Relaxed structures: I-43d Bi4Ge3O12(100) on I41/amd TiO2(112)

1 cell of Bi4Ge3O12(100) on 4 of TiO2(112), with [001] along [1-10]; the film is strained by +4.3% and +2.3% in the plane and −1.0% along its normal. The learned potential PET-MAD placed the film on the substrate, for up to three pairs of terminations. DFT then relaxed up to 6 Å on each side of the interface, with the rest of the substrate held and the rest of the film rigid, and the same atoms of each slab alone.

The interface (28 Bi, 21 Ge, 212 O and 64 Ti atoms), relaxed in r2SCAN+rVV10:
325
Lattice="10.7065 0 0 0 10.9188 0 0 0 51.84" pbc="T T F"
O 5.276 2.22 6.509
O 10.629 2.22 6.509
O 4.09 4.95 6.511
O 9.444 4.95 6.511
O 5.276 7.679 6.509
O 10.629 7.679 6.509
O 4.09 10.409 6.511
O 9.444 10.409 6.511
Ti 4.228 1.005 7.496
Ti 9.581 1.005 7.496
Ti 5.136 3.733 7.496
Ti 10.489 3.733 7.496
Ti 4.228 6.464 7.496
Ti 9.581 6.464 7.496
Ti 5.136 9.193 7.496
Ti 10.489 9.193 7.496
O 0.067 0.151 8.49
O 5.42 0.151 8.49
O 3.947 2.88 8.491
O 9.3 2.88 8.491
O 0.067 5.61 8.49
O 5.42 5.61 8.49
O 3.947 8.339 8.491
O 9.3 8.339 8.491
O 2.679 0.786 8.751
O 8.033 0.786 8.751
O 1.334 3.515 8.753
O 6.687 3.515 8.753
O 2.679 6.245 8.751
O 8.033 6.245 8.751
O 1.334 8.975 8.753
O 6.687 8.975 8.753
Ti 2.595 2.453 9.778
Ti 7.948 2.453 9.778
Ti 1.419 5.182 9.775
Ti 6.772 5.182 9.775
Ti 2.595 7.912 9.778
Ti 7.948 7.912 9.778
Ti 1.419 10.641 9.775
Ti 6.772 10.641 9.775
O 1.326 1.464 10.744
O 6.679 1.464 10.744
O 2.688 4.193 10.745
O 8.041 4.193 10.745
O 1.326 6.923 10.744
O 6.679 6.923 10.744
O 2.688 9.653 10.745
O 8.041 9.653 10.745
O 3.99 2.121 11.128
O 9.344 2.121 11.128
O 0.023 4.851 11.127
O 5.377 4.851 11.127
O 3.99 7.58 11.128
O 9.344 7.58 11.128
O 0.023 10.311 11.127
O 5.377 10.311 11.127
Ti 0 1.102 12.09
Ti 5.353 1.102 12.09
Ti 4.015 3.832 12.09
Ti 9.368 3.832 12.09
Ti 0 6.561 12.09
Ti 5.353 6.561 12.09
Ti 4.015 9.291 12.09
Ti 9.368 9.291 12.09
O 4.015 0.102 13.063
O 9.368 0.102 13.063
O 0 2.831 13.063
O 5.353 2.831 13.063
O 4.015 5.561 13.063
O 9.368 5.561 13.063
O 0 8.291 13.063
O 5.353 8.291 13.063
O 1.338 0.79 13.45
O 6.692 0.79 13.45
O 2.677 3.52 13.45
O 8.03 3.52 13.45
O 1.338 6.249 13.45
O 6.692 6.249 13.45
O 2.677 8.979 13.45
O 8.03 8.979 13.45
Ti 1.338 2.519 14.423
Ti 6.692 2.519 14.423
Ti 2.677 5.249 14.423
Ti 8.03 5.249 14.423
Ti 1.338 7.979 14.423
Ti 6.692 7.979 14.423
Ti 2.677 10.709 14.423
Ti 8.03 10.709 14.423
O 2.677 1.519 15.396
O 8.03 1.519 15.396
O 1.338 4.249 15.396
O 6.692 4.249 15.396
O 2.677 6.978 15.396
O 8.03 6.978 15.396
O 1.338 9.708 15.396
O 6.692 9.708 15.396
O 0 2.208 15.783
O 5.353 2.208 15.783
O 4.015 4.937 15.783
O 9.368 4.937 15.783
O 0 7.667 15.783
O 5.353 7.667 15.783
O 4.015 10.397 15.783
O 9.368 10.397 15.783
Ti 4.015 1.207 16.756
Ti 9.368 1.207 16.756
Ti 0 3.937 16.756
Ti 5.353 3.937 16.756
Ti 4.015 6.667 16.756
Ti 9.368 6.667 16.756
Ti 0 9.396 16.756
Ti 5.353 9.396 16.756
O 0 0.207 17.728
O 5.353 0.207 17.728
O 4.015 2.937 17.728
O 9.368 2.937 17.728
O 0 5.666 17.728
O 5.353 5.666 17.728
O 4.015 8.396 17.728
O 9.368 8.396 17.728
O 2.677 0.895 18.116
O 8.03 0.895 18.116
O 1.338 3.625 18.116
O 6.692 3.625 18.116
O 2.677 6.355 18.116
O 8.03 6.355 18.116
O 1.338 9.084 18.116
O 6.692 9.084 18.116
Ti 2.677 2.625 19.088
Ti 8.03 2.625 19.088
Ti 1.338 5.354 19.088
Ti 6.692 5.354 19.088
Ti 2.677 8.084 19.088
Ti 8.03 8.084 19.088
Ti 1.338 10.814 19.088
Ti 6.692 10.814 19.088
O 6.677 1.628 20.037
O 2.708 4.356 20.046
O 1.3 7.059 20.016
O 6.623 7.105 20.002
O 2.724 9.839 19.995
O 1.362 1.613 20.102
O 8.014 4.336 20.09
O 8.033 9.818 20.065
O 5.359 5.045 20.433
O 10.684 4.981 20.438
O 9.287 7.712 20.449
O 10.694 10.508 20.432
O 4.027 2.299 20.454
O 9.341 2.275 20.476
O 3.963 7.773 20.524
O 5.346 10.505 20.46
Ti 5.335 1.329 21.373
Ti 9.397 4.043 21.431
Ti 4.072 4.079 21.386
Ti 10.624 6.69 21.433
Ti 4.002 9.491 21.408
Ti 9.421 9.483 21.378
Ti 10.685 1.299 21.469
Ti 5.419 6.763 21.485
O 0.043 8.437 22.214
O 5.344 2.994 22.445
O 10.665 2.98 22.418
O 9.445 0.246 22.508
O 4.227 0.306 22.549
O 4.216 5.648 22.533
O 9.391 5.716 22.491
O 5.241 8.447 22.524
O 6.839 6.495 22.612
O 2.55 9.451 22.588
O 6.805 1.018 22.663
O 2.712 3.757 22.672
O 1.373 6.347 22.662
O 8.072 3.708 22.829
O 8.139 9.152 22.782
O 1.297 0.948 22.869
Ti 1.587 8.085 23.345
Ti 1.514 2.851 23.634
Ti 7.866 0.079 23.692
Ti 6.789 2.876 23.677
Ti 6.773 8.34 23.668
Ti 2.793 0.287 23.765
Ti 2.77 5.484 23.871
Ti 7.881 5.536 23.96
O 3.001 7.31 24.27
O 1.133 4.398 24.475
O 2.807 1.89 24.591
O 6.722 9.92 24.633
O 6.571 4.329 24.706
O 0.542 8.475 24.794
O 7.825 1.63 24.924
O 7.311 7.142 24.904
O 2.755 10.091 25.227
O 9.005 5.394 25.428
O 3.236 5.183 25.63
Ge 1.649 9.001 26.034
Bi 4.438 7.168 26.477
Bi 1.109 5.112 26.638
O 1.065 3.005 26.947
Ge 8.762 6.204 26.989
O 2.413 7.753 26.988
Bi 7.826 2.123 27.094
O 9.913 7.527 27.099
O 0.722 10.009 27.132
O 4.768 9.196 27.215
O 6.895 0.325 27.486
O 9.656 1.178 27.623
O 7.208 6.616 27.684
Bi 9.473 9.471 27.75
O 9.588 4.92 27.912
Ge 0.398 2.064 28.231
Ge 5.709 10.183 28.242
O 4.441 6.478 28.52
O 1.775 5.149 28.771
O 1.67 1.093 28.997
O 4.482 0.206 29.146
Bi 2.264 9.919 29.116
Bi 4.069 2.383 29.245
O 6.647 9.219 29.4
O 6.194 2.674 29.477
Ge 3.098 5.977 29.546
O 10.418 2.91 29.627
O 10.694 9.431 29.561
Bi 6.727 7.011 29.74
Bi 10.171 5.018 29.987
O 8.829 7.495 30.016
O 8.046 4.699 30.261
O 3.856 4.631 30.437
O 2.51 7.374 30.439
Ge 7.114 3.333 30.834
Ge 9.732 8.725 30.876
O 3.844 1.93 31.284
O 2.285 10.2 31.254
O 7.988 1.959 31.544
O 8.882 10.1 31.54
Bi 10.148 1.563 31.736
Bi 6.727 10.495 31.734
Ge 3.082 0.568 32.137
O 6.182 4.1 32.117
O 10.683 7.954 32.11
O 10.326 3.72 32.161
O 6.543 8.341 32.167
Bi 4.04 4.305 32.541
Bi 2.115 7.755 32.542
O 1.728 5.585 32.728
O 4.436 6.475 32.727
O 1.785 1.377 33.018
O 4.381 10.682 33.02
Ge 0.39 4.668 33.43
Ge 5.771 7.393 33.432
O 9.783 1.244 33.834
O 7.085 10.823 33.833
O 9.837 5.644 34.169
O 7.034 6.417 34.165
Bi 7.486 4.288 34.333
Bi 9.381 7.772 34.333
Ge 8.435 0.573 34.735
O 1.058 3.684 34.728
O 5.373 3.979 34.713
O 0.787 8.088 34.716
O 5.104 8.375 34.733
Bi 1.351 1.564 35.127
Bi 4.814 10.498 35.13
O 3.473 2.01 35.269
O 2.694 10.05 35.282
O 7.778 1.941 35.62
O 9.092 10.119 35.616
Ge 4.415 3.285 36.015
Ge 1.748 8.773 36.021
O 7.638 4.723 36.443
O 9.228 7.333 36.44
O 3.529 4.64 36.721
O 2.635 7.419 36.725
Bi 1.374 5.036 36.915
Bi 4.795 7.022 36.918
O 5.33 2.495 37.291
O 1.19 2.881 37.348
Ge 8.436 6.028 37.318
O 4.972 9.18 37.343
O 0.829 9.559 37.299
Bi 7.469 2.296 37.724
Bi 9.394 9.764 37.723
O 7.081 0.126 37.909
O 9.789 1.015 37.909
O 9.734 5.223 38.202
O 7.138 6.836 38.199
Ge 0.394 1.98 38.612
Ge 5.756 10.116 38.615
O 1.74 5.288 39.039
O 4.48 6.58 39.009
Bi 2.177 9.74 39.322
O 4.571 0.123 39.523
O 1.574 1.012 39.454
Bi 4.129 2.36 39.554
O 0.02 9.382 39.755
O 10.378 2.936 39.906
O 6.3 2.354 40.011
Ge 3.076 5.948 40.018
O 6.366 9.149 39.982
Bi 10.131 5.104 40.277
Bi 6.672 6.856 40.294
O 8.833 7.375 40.401
O 2.6 7.723 40.355
O 4.199 4.507 40.507
O 7.971 4.637 40.508
Ge 9.821 8.654 41.105
Ge 7.235 3.205 41.295
O 2.095 10.077 41.447
Bi 10.306 1.006 41.627
O 3.644 1.953 41.618
O 2.348 5.692 41.737
O 9.028 10.075 41.783
O 8.406 2.064 41.943
Bi 6.208 10.473 41.859
O 0.126 7.741 42.194
Ge 2.867 0.514 42.34
Bi 2.198 7.791 42.414
O 6.164 3.754 42.538
Bi 4.11 4.315 42.624
O 4.852 6.458 42.586
O 6.555 8.551 42.672
O 4.294 10.504 42.882
O 1.403 1.121 43.087
Ge 5.565 7.561 43.718
O 5.322 7.645 45.327

The strained slab of I-43d Bi4Ge3O12(100) alone (28 Bi, 21 Ge and 84 O atoms), relaxed in r2SCAN+rVV10:
133
Lattice="10.7065 0 0 0 10.9188 0 0 0 33.6" pbc="T T F"
O 1.84 7.511 6.631
O 9.775 7.232 7.612
Ge 0.707 8.015 7.821
Bi 3.701 7.231 8.015
O 3.289 5.138 8.115
O 0.248 9.67 8.169
O 8.326 4.598 8.301
Bi 1.315 4.794 8.418
O 1.487 2.682 8.658
Ge 8.806 6.239 8.724
O 6.876 0.227 9.232
O 1.851 7.615 9.193
O 4.249 9.376 9.205
O 7.47 7.188 9.321
Bi 9.178 9.902 9.319
O 9.8 1.023 9.375
Bi 8.168 2.949 9.652
O 10.115 5.96 9.842
Ge 0.559 1.896 9.886
Ge 5.589 10.241 9.938
O 4.36 6.696 10.179
O 1.743 4.986 10.588
Bi 2.357 9.645 10.736
O 10.23 3.113 10.757
O 1.684 1.043 10.901
Bi 3.956 2.304 10.894
O 4.494 0.243 11.049
O 10.509 9.372 11.049
O 6.136 2.689 11.128
O 6.466 9.193 11.133
Ge 3.107 5.984 11.162
Bi 6.61 7.101 11.297
O 8.103 4.387 11.501
Bi 10.295 5.249 11.754
O 8.733 7.305 11.998
O 2.402 7.37 12.045
O 3.932 4.707 12.081
Ge 7.064 3.301 12.486
Ge 9.695 8.693 12.471
O 2.367 10.112 12.923
O 3.792 2.009 12.973
O 7.993 1.962 13.168
O 8.888 10.102 13.164
Bi 10.153 1.566 13.36
Bi 6.732 10.498 13.358
O 6.188 4.103 13.741
O 10.688 7.956 13.733
Ge 3.088 0.571 13.76
O 10.331 3.723 13.785
O 6.548 8.343 13.791
Bi 4.046 4.307 14.165
Bi 2.121 7.758 14.166
O 1.733 5.588 14.352
O 4.441 6.477 14.351
O 1.79 1.38 14.642
O 4.386 10.685 14.644
Ge 0.395 4.67 15.053
Ge 5.776 7.395 15.056
O 9.789 1.246 15.458
O 7.09 10.826 15.457
O 9.843 5.646 15.793
O 7.04 6.42 15.789
Bi 7.491 4.29 15.956
Bi 9.386 7.774 15.956
O 5.378 3.981 16.337
O 0.792 8.091 16.34
Ge 8.44 0.575 16.359
O 1.064 3.687 16.352
O 5.109 8.377 16.357
Bi 1.357 1.566 16.751
Bi 4.82 10.5 16.753
O 3.478 2.013 16.893
O 2.699 10.052 16.905
O 7.784 1.943 17.244
O 9.098 10.122 17.24
Ge 4.42 3.288 17.639
Ge 1.753 8.775 17.645
O 7.643 4.726 18.066
O 9.233 7.336 18.064
O 3.534 4.643 18.345
O 2.64 7.421 18.349
Bi 1.379 5.038 18.539
Bi 4.8 7.025 18.541
O 5.335 2.497 18.915
Ge 8.441 6.03 18.942
O 0.834 9.562 18.923
O 1.195 2.884 18.972
O 4.978 9.182 18.967
Bi 7.474 2.298 19.348
Bi 9.399 9.767 19.347
O 7.087 0.128 19.533
O 9.794 1.018 19.533
O 9.739 5.225 19.825
O 7.144 6.839 19.823
Ge 0.399 1.982 20.236
Ge 5.761 10.118 20.239
O 4.485 6.582 20.633
O 1.745 5.29 20.663
Bi 2.182 9.743 20.945
O 4.576 0.126 21.147
O 1.58 1.014 21.078
Bi 4.134 2.362 21.178
O 0.025 9.384 21.379
O 10.383 2.939 21.53
O 6.305 2.357 21.634
Ge 3.082 5.95 21.642
O 6.371 9.151 21.606
Bi 10.136 5.107 21.901
Bi 6.677 6.859 21.918
O 8.838 7.377 22.024
O 2.605 7.726 21.979
O 4.205 4.51 22.131
O 7.976 4.639 22.132
Ge 9.826 8.656 22.729
Ge 7.24 3.207 22.919
O 2.1 10.08 23.071
O 3.649 1.956 23.242
Bi 10.312 1.008 23.251
O 2.353 5.694 23.361
O 9.034 10.078 23.407
Bi 6.213 10.476 23.483
O 8.412 2.067 23.567
O 0.131 7.743 23.818
Ge 2.872 0.516 23.964
Bi 2.203 7.794 24.038
O 6.169 3.756 24.162
Bi 4.116 4.317 24.248
O 4.857 6.46 24.209
O 6.56 8.553 24.296
O 4.299 10.506 24.506
O 1.408 1.123 24.711
Ge 5.57 7.564 25.342
O 5.327 7.647 26.95
